Relaxed surfaces of TiSn2O4 (P42/mbc)

Miller indices refer to the conventional cell with roughly a = 8.5 Å, c = 5.9 Å. A slab's termination, or an adsorbate's site, needn't be the most stable one. Unless it was free, the lattice is the bulk crystal's, which may come from another functional.

A (110) slab (32 O, 16 Sn and 8 Ti atoms), relaxed in r2SCAN+U:
56
Lattice="5.9357 0 0 0 12.073 0 0 0 26.5863" pbc="T T F"
Sn 2.968 7.7 7.859
Sn 0 10.409 7.859
O 1.484 9.055 8.36
O 4.452 9.055 8.36
O 2.968 2.839 8.991
O 0 3.198 8.991
Sn 2.968 0.116 9.103
Sn 0 5.92 9.103
Ti 1.484 3.018 10.086
Ti 4.452 3.018 10.086
O 2.968 7.731 10.09
O 0 10.378 10.09
O 1.496 1.027 10.231
O 4.439 1.027 10.231
O 1.471 5.01 10.231
O 4.464 5.01 10.231
O 0 7.761 10.427
Ti 1.484 9.055 10.386
Ti 4.452 9.055 10.386
O 2.968 10.349 10.427
Sn 0 0.334 11.484
Sn 2.968 5.703 11.484
O 0 2.759 11.576
O 2.968 3.277 11.576
O 1.484 9.055 12.301
O 4.452 9.055 12.301
Sn 2.968 1.923 13.225
Sn 0 4.113 13.225
Sn 0 7.96 13.361
Sn 2.968 10.15 13.361
O 1.484 3.018 14.286
O 4.452 3.018 14.286
O 2.968 8.796 15.01
O 0 9.314 15.01
Sn 2.968 6.37 15.102
Sn 0 11.739 15.102
O 2.968 1.724 16.159
Ti 1.484 3.018 16.2
Ti 4.452 3.018 16.2
O 0 4.312 16.159
O 1.471 7.063 16.356
O 4.464 7.063 16.356
O 1.496 11.046 16.356
O 4.439 11.046 16.356
O 0 1.695 16.497
O 2.968 4.342 16.497
Ti 1.484 9.055 16.5
Ti 4.452 9.055 16.5
Sn 0 6.153 17.484
Sn 2.968 11.957 17.484
O 0 8.875 17.595
O 2.968 9.234 17.595
O 1.484 3.018 18.226
O 4.452 3.018 18.226
Sn 0 1.664 18.727
Sn 2.968 4.373 18.727

A (111) slab (48 O, 24 Sn and 12 Ti atoms), relaxed in r2SCAN+U with the first 34 atoms held:
84
Lattice="10.3977 0 0 3.3885 9.83 0 0 0 28.0502" pbc="T T F"
O 6.826 1.16 11.582
O 7.986 3.596 11.821
Sn 11.551 5.928 11.843
O 9.653 1.568 11.997
Sn 9.477 9.066 11.974
O 10.813 4.003 12.235
Sn 7.674 5.587 12.707
O 6.148 7.936 12.827
Ti 7.972 1.978 12.967
O 5.614 5.285 12.967
Ti 4.468 6.893 12.967
O 3.321 8.501 12.967
O 2.934 5.644 13.107
Sn 4.658 3.436 13.227
O 8.52 9.782 13.699
O 7.812 0.255 13.937
Sn 11.179 2.865 13.96
O 6.438 2.492 14.113
Sn 6.46 9.712 14.091
O 9.119 2.795 14.352
Sn 12.981 9.141 14.823
O 4.308 6.933 14.943
Ti 6.278 0.77 15.083
O 3.92 4.077 15.083
Ti 2.774 5.685 15.083
O 12.025 7.293 15.083
O 11.491 4.641 15.223
Sn 9.965 6.991 15.343
O 6.826 8.574 15.815
O 4.598 1.179 16.053
Sn 8.162 3.511 16.076
Sn 6.088 6.65 16.207
O 9.653 8.982 16.23
O 7.425 1.587 16.468
Sn 10.47 8.71 7.414
O 10.764 4.079 7.489
O 8.541 8.044 7.808
Sn 10.124 2.147 7.882
O 11.076 6.952 8.296
O 3.324 1.055 8.615
Sn 7.615 6.285 8.686
Ti 11.104 5.249 8.787
O 6.19 0.337 8.87
Ti 7.761 9.49 8.87
O 6.328 8.037 8.998
O 8.559 2.504 9.357
Sn 4.194 5.551 9.562
Sn 6.52 2.235 9.791
O 11.089 2.463 9.75
O 9.786 5.01 10.027
O 2.241 5.205 10.014
Sn 2.539 1.757 10.468
Ti 9.648 3.227 10.829
O 7.292 6.506 10.811
O 7.676 9.371 10.779
Ti 6.147 8.133 10.853
O 4.993 9.714 10.871
O 4.449 6.992 10.994
Sn 13.328 9.451 11.101
Sn 4.311 3.126 16.949
O 2.793 5.585 17.056
O 2.248 2.863 17.179
Ti 11.492 4.444 17.197
O 10.347 6.071 17.239
Ti 7.991 9.35 17.222
O 9.963 3.206 17.271
Sn 1.314 0.99 17.582
O 5 7.372 18.036
O 7.853 7.567 18.023
O 3.161 0.284 18.3
Sn 7.73 0.512 18.259
Sn 3.047 7.026 18.488
O 5.691 0.243 18.693
O 11.311 4.54 19.052
O 8.061 2.41 19.18
Ti 9.878 3.087 19.18
Ti 6.535 7.328 19.263
O 10.927 1.692 19.436
Sn 10.024 6.292 19.364
O 6.563 5.625 19.754
Sn 4.126 0.6 20.168
O 9.098 4.533 20.242
Sn 7.169 3.867 20.636
O 6.875 8.498 20.561

A (100) slab (32 O, 16 Sn and 8 Ti atoms), relaxed in r2SCAN+U:
56
Lattice="5.9357 0 0 0 8.5369 0 0 0 33.2521" pbc="T T F"
Sn 2.968 3.792 7.547
O 1.487 3.02 8.762
O 4.449 3.02 8.762
Sn 0 1.656 9.197
O 2.968 5.094 9.284
O 0 5.297 9.642
Ti 1.487 4.357 10.276
Ti 4.448 4.357 10.276
O 0 3.043 10.972
O 2.968 3.383 11.287
Sn 0 7.08 11.474
Sn 2.968 1.247 11.566
O 1.485 5.611 11.752
O 4.451 5.611 11.752
O 1.495 1.3 13.053
O 4.441 1.3 13.053
Sn 0 2.761 13.193
Sn 2.968 5.457 13.218
O 2.968 7.619 13.506
O 0 7.468 13.663
Ti 1.485 8.466 14.484
Ti 4.451 8.466 14.484
O 0 0.976 15.307
O 2.968 0.771 15.506
Sn 0 5.592 15.77
Sn 2.968 2.93 15.893
O 1.478 7.075 15.886
O 4.458 7.075 15.886
O 1.478 2.807 17.366
O 4.458 2.807 17.366
Sn 2.968 7.199 17.359
Sn 0 1.324 17.482
O 2.968 5.039 17.746
O 0 5.244 17.945
Ti 1.485 4.198 18.768
Ti 4.451 4.198 18.768
O 0 3.2 19.589
O 2.968 3.351 19.746
Sn 2.968 1.188 20.034
Sn 0 7.03 20.059
O 1.495 5.568 20.199
O 4.441 5.568 20.199
O 1.485 1.343 21.5
O 4.451 1.343 21.5
Sn 2.968 5.516 21.686
Sn 0 2.812 21.779
O 2.968 7.651 21.965
O 0 7.311 22.28
Ti 1.487 0.088 22.976
Ti 4.448 0.088 22.976
O 0 1.029 23.61
O 2.968 0.825 23.969
Sn 0 5.924 24.055
O 1.487 7.289 24.49
O 4.449 7.289 24.49
Sn 2.968 8.06 25.705

A (211) slab (64 O, 32 Sn and 16 Ti atoms), relaxed in r2SCAN+U:
112
Lattice="10.3977 0 0 3.6206 12.9569 0 0 0 29.6061" pbc="T T F"
O 5.662 2.245 7.6
Sn 4.949 4.142 7.726
O 9.025 9.42 8.629
O 9.561 12.692 8.727
Ti 6.028 1.429 9.156
O 3.431 3.833 9.199
O 6.253 9.051 9.188
O 6.841 6.547 9.45
Ti 8.024 8.23 9.458
O 6.012 3.868 9.647
Sn 4.86 7.295 9.693
Sn 2.864 0.296 9.848
Sn 8.131 5.022 9.821
O 9.339 6.843 9.866
Sn 9.509 11.001 9.933
Sn 1.515 3.735 9.965
Sn 9.384 0.633 10.236
O 7.457 11.471 10.305
O 4.619 1.592 10.4
O 7.524 1.454 10.504
Sn 11.229 7.571 10.482
O 4.77 11.258 10.608
Ti 4.61 3.622 10.799
O 1.583 5.622 10.834
Ti 6.187 10.035 10.753
O 7.952 9.002 11.152
O 4.409 5.43 11.416
O 5.131 8.466 11.415
O 2.064 0.458 11.801
O 2.692 3.438 11.751
O 9.628 0.007 12.171
O 5.648 3.17 12.392
Ti 2.788 5.431 12.406
O 10.39 7.658 12.429
Ti 4.61 11.817 12.366
Sn 6.498 1.255 12.48
O 2.63 7.292 12.762
O 6.085 10.677 12.774
Sn 8.325 7.74 12.878
O 3.397 10.387 12.953
Sn 9.805 4.146 13.088
Sn 11.743 10.769 13.106
Sn 2.454 1.873 13.286
Sn 4.363 8.545 13.329
O 10.785 2.336 13.418
O 11.529 5.309 13.632
O 8.111 1.997 13.739
Sn 5.906 4.855 13.662
Sn 7.919 11.378 13.69
Ti 9.708 0.798 14.027
O 3.824 4.94 13.992
Ti 11.447 7.227 13.991
O 8.635 9.442 14.057
O 4.581 12.783 14.202
O 11.483 9.167 14.584
O 12.193 12.219 14.582
O 9.066 4.153 15.024
O 9.777 7.205 15.022
O 6.281 3.589 15.404
O 2.227 6.929 15.549
Ti 7.931 2.617 15.579
Ti 9.813 9.145 15.615
O 7.038 11.432 15.614
O 9.528 1.418 15.867
Sn 2.943 4.994 15.916
Sn 4.956 11.516 15.944
O 9.731 11.062 15.974
O 6.854 1.079 16.188
Sn 4.787 1.542 16.321
Sn 6.499 7.827 16.277
Sn 9.516 5.603 16.5
Sn 11.454 12.226 16.518
O 7.465 5.985 16.653
Sn 2.536 8.632 16.728
O 4.777 5.695 16.832
O 8.232 9.08 16.844
Sn 0.743 2.16 17.126
O 1.593 0.245 17.214
Ti 6.252 4.555 17.24
O 10.869 8.714 17.177
Ti 8.074 10.941 17.2
O 8.011 3.408 17.435
O 5.177 2.957 17.805
O 8.17 12.933 17.855
O 5.731 7.906 18.191
O 6.453 10.941 18.19
O 2.91 7.37 18.454
O 9.279 10.75 18.772
Ti 6.251 12.75 18.807
Ti 4.675 6.337 18.853
O 6.092 5.113 18.998
O 10.115 1.961 19.102
Sn 10.031 8.801 19.124
O 2.622 1.823 19.206
O 3.405 4.901 19.301
Sn 8.255 2.782 19.37
Sn 9.347 12.636 19.642
Sn 11.75 5.371 19.673
O 11.92 9.529 19.74
Sn 4.377 3.119 19.758
Sn 13.128 11.35 19.785
Sn 6.002 9.076 19.913
O 4.85 12.504 19.959
Ti 2.838 8.142 20.148
O 4.021 9.824 20.156
O 4.609 7.321 20.418
O 7.431 12.539 20.407
Ti 1.213 1.986 20.45
O 1.301 3.68 20.879
O 12.235 6.952 20.977
Sn 5.913 12.23 21.88
O 1.579 1.17 22.006

A (112) slab (64 O, 32 Sn and 16 Ti atoms), relaxed in r2SCAN+U:
112
Lattice="12.073 0 0 0 13.4533 0 0 0 25.4645" pbc="T T F"
Sn 11.533 4.769 7.11
Sn 0.54 11.495 7.11
O 9.189 0.809 7.821
O 1.338 5.132 7.799
O 2.884 7.536 7.821
O 10.735 11.858 7.799
O 9.441 4.062 8.281
O 10.815 6.339 8.272
O 2.632 10.789 8.281
O 1.258 13.066 8.272
Sn 3.924 2.595 8.417
Sn 8.149 9.322 8.417
Sn 8.094 2.396 8.603
O 7.276 6.03 8.586
Sn 3.979 9.123 8.603
O 4.797 12.757 8.586
Ti 2.596 6.031 8.739
Ti 9.477 12.757 8.739
Ti 9.016 5.752 8.884
Ti 3.057 12.478 8.884
Sn 0.223 1.101 9.449
Sn 11.85 7.828 9.449
O 3.291 4.189 9.503
O 8.782 10.915 9.503
O 2.97 1.188 9.553
O 9.103 7.914 9.553
O 7.821 -0.001 10.006
O 4.252 6.726 10.006
O 1.565 6.63 10.165
O 10.508 13.357 10.165
Sn 6.111 5.646 10.337
Sn 5.962 12.373 10.337
O 8.974 2.328 10.533
O 3.099 9.054 10.533
O 8.991 5.463 10.72
O 3.082 12.189 10.72
O 1.074 0.649 11.298
Sn 1.994 3.973 11.258
O 10.999 7.376 11.298
Sn 10.079 10.699 11.258
Ti 3.085 0.625 11.394
O 5.039 0.56 11.381
Ti 8.963 0.576 11.375
Ti 3.11 7.302 11.375
O 7.034 7.286 11.381
Ti 8.988 7.351 11.394
Sn 10.207 3.745 11.476
Sn 1.866 10.472 11.476
O 3.187 2.395 12.191
O 3.005 5.503 12.246
O 8.886 9.122 12.191
O 9.068 12.23 12.246
Sn 5.954 2.227 12.352
Sn 6.119 8.953 12.352
O 10.366 1.385 12.67
O 1.707 8.111 12.67
O 7.743 1.055 12.795
O 4.33 7.781 12.795
Sn 0.082 0.213 13.112
Sn 11.991 6.94 13.112
O 9.042 3.663 13.219
O 3.031 10.389 13.219
O 2.849 0.044 13.274
O 9.224 6.771 13.274
Sn 4.171 5.421 13.989
Sn 7.902 12.147 13.989
Ti 2.951 1.815 14.07
O 0.997 1.88 14.083
Ti 9.146 1.864 14.09
Ti 9.122 8.541 14.07
Ti 2.927 8.59 14.09
O 11.076 8.606 14.083
O 4.963 1.791 14.167
Sn 8.031 5.194 14.206
O 7.11 8.517 14.167
Sn 4.042 11.92 14.206
O 2.955 3.703 14.744
O 9.118 10.43 14.744
O 9.135 0.112 14.932
O 2.938 6.838 14.932
Sn 0.074 3.52 15.128
Sn 11.999 10.246 15.128
O 7.601 2.536 15.299
O 4.472 9.262 15.299
O 10.288 2.44 15.459
O 1.785 9.167 15.459
O 3.067 1.252 15.912
O 9.006 7.978 15.912
Sn 5.813 1.339 16.016
O 9.327 4.977 15.962
Sn 6.26 8.065 16.016
O 2.746 11.704 15.962
Ti 2.979 3.415 16.58
Ti 9.094 10.141 16.58
Ti 8.632 3.135 16.725
Ti 3.441 9.862 16.725
Sn 10.015 0.043 16.862
O 1.239 3.136 16.879
Sn 2.058 6.77 16.862
O 10.834 9.862 16.879
Sn 9.96 6.571 17.047
Sn 2.113 13.298 17.047
O 4.778 2.827 17.193
O 3.404 5.104 17.183
O 7.295 9.554 17.193
O 8.669 11.831 17.183
O 8.92 1.63 17.644
O 3.153 8.357 17.644
O 7.375 4.034 17.666
O 4.698 10.761 17.666
Sn 5.497 4.397 18.354
Sn 6.576 11.124 18.354

A (221) slab (64 O, 32 Sn and 16 Ti atoms), relaxed in r2SCAN+U with the first 50 atoms held:
112
Lattice="12.073 0 0 6.0365 13.318 0 0 0 27.9856" pbc="T T F"
Sn 6.13 1.703 11.633
O 3.018 3.405 11.56
Ti 9.055 13.182 11.975
O 13.116 13.182 11.975
Ti 15.091 13.182 11.975
O 17.066 13.182 11.975
Sn 12.166 11.343 12.317
O 9.055 9.641 12.39
O 1.709 1.244 12.535
O 14.965 11.266 12.469
Sn 10.193 7.888 12.564
Sn 13.953 7.803 12.731
O 4.327 1.13 12.76
O 9.181 4.426 12.826
O 3.018 6.05 12.905
Sn 11.98 4.348 12.978
Ti 3.018 2.51 13.32
O 7.08 2.51 13.32
Ti 9.055 2.51 13.32
O 11.03 2.51 13.32
Sn 11.98 0.671 13.663
O 9.055 12.287 13.735
O 9.181 0.593 13.815
O 4.327 3.889 13.881
Sn 7.916 10.534 13.91
O 13.782 3.775 14.105
Sn 16.23 10.449 14.076
O 8.929 7.071 14.171
Sn 6.13 6.994 14.323
O 15.091 8.696 14.25
Ti 3.018 5.155 14.665
O 7.08 5.155 14.665
Ti 9.055 5.155 14.665
O 11.03 5.155 14.665
Sn 6.13 3.316 15.008
O 3.018 1.614 15.081
O 8.929 3.239 15.16
O 13.782 6.535 15.226
Sn 10.193 13.179 15.255
Sn 13.953 13.094 15.421
O 4.327 6.421 15.45
O 9.181 9.717 15.516
O 15.091 11.341 15.595
Sn 11.98 9.639 15.668
O 7.08 7.801 16.011
Ti 9.055 7.801 16.011
O 11.03 7.801 16.011
Ti 15.091 7.801 16.011
O 3.018 4.26 16.426
Sn 11.98 5.962 16.353
Sn 7.994 9.767 7.731
O 9.133 8.066 7.924
O 13.604 7.79 8.378
Sn 13.083 5.804 8.558
Sn 12.836 9.801 8.587
O 9.22 11.214 8.822
O 14.953 9.824 8.902
Sn 10.422 12.884 9.07
O 4.937 7.818 9.188
O 11.296 6.471 9.302
Ti 15.261 7.946 9.449
Ti 9.919 7.583 9.456
O 7.607 9.477 9.832
O 14.733 6.12 10.006
O 3.006 0.757 10.196
O 10.429 9.138 10.249
Sn 5.78 12.362 10.223
O 15.336 12.44 10.22
Sn 1.655 2.307 10.418
Ti 8.99 10.453 10.618
O 13.122 10.529 10.593
Ti 15.111 10.661 10.599
O 5.026 10.491 10.667
Sn 5.926 8.617 10.873
O 8.983 6.809 10.987
Sn 8.211 4.916 11.078
O 10.421 12.023 11.092
O 15.245 8.611 11.208
Sn 4.064 5.225 11.29
O 7.808 11.851 11.384
O 8.884 1.789 11.625
O 9.226 5.875 16.36
O 4.265 9.132 16.602
Sn 1.972 2.44 16.696
O 8.901 12.372 16.777
Sn 9.899 2.749 16.908
O 13.725 8.959 16.893
O 9.127 0.856 16.999
Sn 6.147 12.366 17.113
O 7.047 10.492 17.318
Ti 9.035 10.321 17.386
O 11.024 10.454 17.392
Ti 15.156 10.529 17.367
Sn 4.381 5.358 17.568
O 13.717 11.845 17.736
O 15.103 6.907 17.79
O 8.81 8.542 17.765
Sn 6.293 8.621 17.762
O 3.377 1.545 17.979
O 16.539 11.505 18.154
Ti 8.191 0.082 18.53
Ti 8.885 13.037 18.537
O 6.814 1.194 18.684
O 7.136 13.164 18.798
Sn 13.724 8.099 18.915
O 9.193 11.159 19.084
O 14.926 9.769 19.164
Sn 5.027 1.86 19.428
Sn 11.31 11.181 19.398
O 10.543 13.193 19.608
O 15.013 12.917 20.062
Sn 16.152 11.216 20.254

A (212) slab (80 O, 40 Sn and 20 Ti atoms), relaxed in r2SCAN+U with the first 54 atoms held:
140
Lattice="10.3977 0 0 3.3885 17.7557 0 0 0 27.1854" pbc="T T F"
Sn 5.972 13.937 11.345
Sn 1.153 0.559 11.56
O 6.148 2.744 12.036
O 3.321 3.325 12.038
Sn 4.169 7.636 12.002
O 7.696 11.821 11.987
O 5.015 12.203 12.038
O 11.375 16.044 12.094
O 9.827 7.31 12.24
Ti 4.468 1.764 12.421
O 8.52 4.744 12.443
O 2.11 7.661 12.399
Ti 6.162 10.642 12.421
Sn 2.956 11.972 12.362
O 10.214 13.622 12.443
O 3.804 16.539 12.399
Sn 7.674 0.433 12.48
O 11.201 5.096 12.602
O 13.041 14.117 12.749
O 5.614 0.202 12.804
Sn 6.46 4.769 12.84
O 7.309 9.08 12.804
O 4.482 9.662 12.806
O 2.934 0.585 12.855
Sn 9.477 11.847 13.282
Sn 8.046 16.224 13.497
Ti 9.667 5.868 13.593
Ti 11.361 14.746 13.593
Sn 2.584 4.39 13.688
Sn 11.551 8.768 13.903
O 4.308 2.274 14.331
Sn 4.169 15.845 14.345
O 1.627 2.656 14.381
O 7.986 6.497 14.437
O 6.148 10.953 14.379
O 3.321 11.534 14.381
O 9.827 15.519 14.584
Sn 9.965 2.425 14.705
O 10.813 6.992 14.743
O 12.507 15.87 14.743
Ti 2.774 1.095 14.764
O 6.826 4.075 14.786
Sn 7.674 8.642 14.823
Ti 4.468 9.973 14.764
O 8.52 12.953 14.786
O 11.201 13.305 14.945
O 1.093 0.115 15.149
O 9.653 4.57 15.092
O 5.614 8.411 15.148
O 7.309 17.289 15.148
O 2.934 8.794 15.198
Sn 6.46 12.979 15.183
Sn 6.088 2.3 15.625
Sn 4.658 6.677 15.841
Sn 10.562 2.146 6.639
O 8.645 1.569 7.219
O 6.83 4.532 7.235
O 9.67 3.9 7.725
O 1.497 6.273 7.762
O 3.816 15.38 7.81
O 0.818 0.6 7.851
Ti 7.858 3.249 7.857
Sn 9.876 6.02 8.028
O 4.194 6.366 8.065
O 6.387 1.896 8.311
Sn 7.651 0.099 8.448
Sn 3.19 13.641 8.71
Sn 6.004 5.704 8.79
Ti 4.157 16.85 8.775
Ti 2.721 6.903 8.886
Sn 5.024 9.675 9.006
Sn 7.579 17.453 9.38
O 7.734 3.611 9.736
O 5.039 4.007 9.694
Sn 10.965 9.943 9.653
O 6.727 12.777 9.677
O 11.412 7.932 9.869
O 9.541 12.369 9.918
Sn 2.982 3.686 9.978
O 3.787 8.435 9.985
O 11.988 14.391 9.969
O 13.199 16.976 9.994
O 5.663 17.137 10.007
Ti 6.193 2.469 10.071
O 10.169 5.529 10.09
O 9.01 9.735 10.193
Ti 7.941 11.57 10.166
O 7.304 0.848 10.442
O 2.613 5.809 10.411
O 4.14 14.467 10.418
O 4.454 1.408 10.474
O 6.322 10.089 10.533
Sn 9.935 14.358 10.462
Sn 9.572 3.706 10.943
Sn 8.052 8.036 11.096
Ti 11.306 6.593 11.23
Ti 13.056 15.45 11.232
Ti 7.972 5.165 15.953
Ti 9.721 14.021 15.956
Sn 2.578 12.578 16.089
Sn 11.455 16.908 16.242
O 2.787 1.451 16.711
O 10.335 2.011 16.744
Sn 11.092 6.256 16.723
O 4.308 10.525 16.652
O 6.49 6.148 16.768
O 8.017 14.805 16.775
Ti 2.689 9.044 17.019
O 12.018 10.879 16.993
Ti 1.048 0.39 17.114
O 10.858 15.085 17.096
O 4.967 3.478 17.179
O 7.828 3.639 17.191
O 9.039 6.223 17.216
O 6.843 12.179 17.201
Sn 7.648 16.928 17.208
O 11.486 8.245 17.267
O 9.616 12.682 17.317
O 13.293 17.003 17.45
O 3.903 7.837 17.509
Sn 10.062 10.671 17.532
O 5.591 16.607 17.491
Sn 3.051 3.161 17.805
Sn 5.606 10.939 18.179
Ti 7.908 13.711 18.299
Ti 6.473 3.765 18.411
Sn 4.626 14.911 18.395
Sn 7.44 6.973 18.476
Sn 9.988 2.76 18.737
O 0.854 0.963 18.874
O 6.436 14.249 19.12
Sn 11.151 14.595 19.158
O 6.424 2.258 19.334
Ti 13.17 17.365 19.328
O 6.814 5.234 19.376
O 9.133 14.341 19.424
O 11.357 16.714 19.46
O 8.994 1.289 19.966
O 3.8 16.082 19.951
Sn 7.077 0.712 20.546
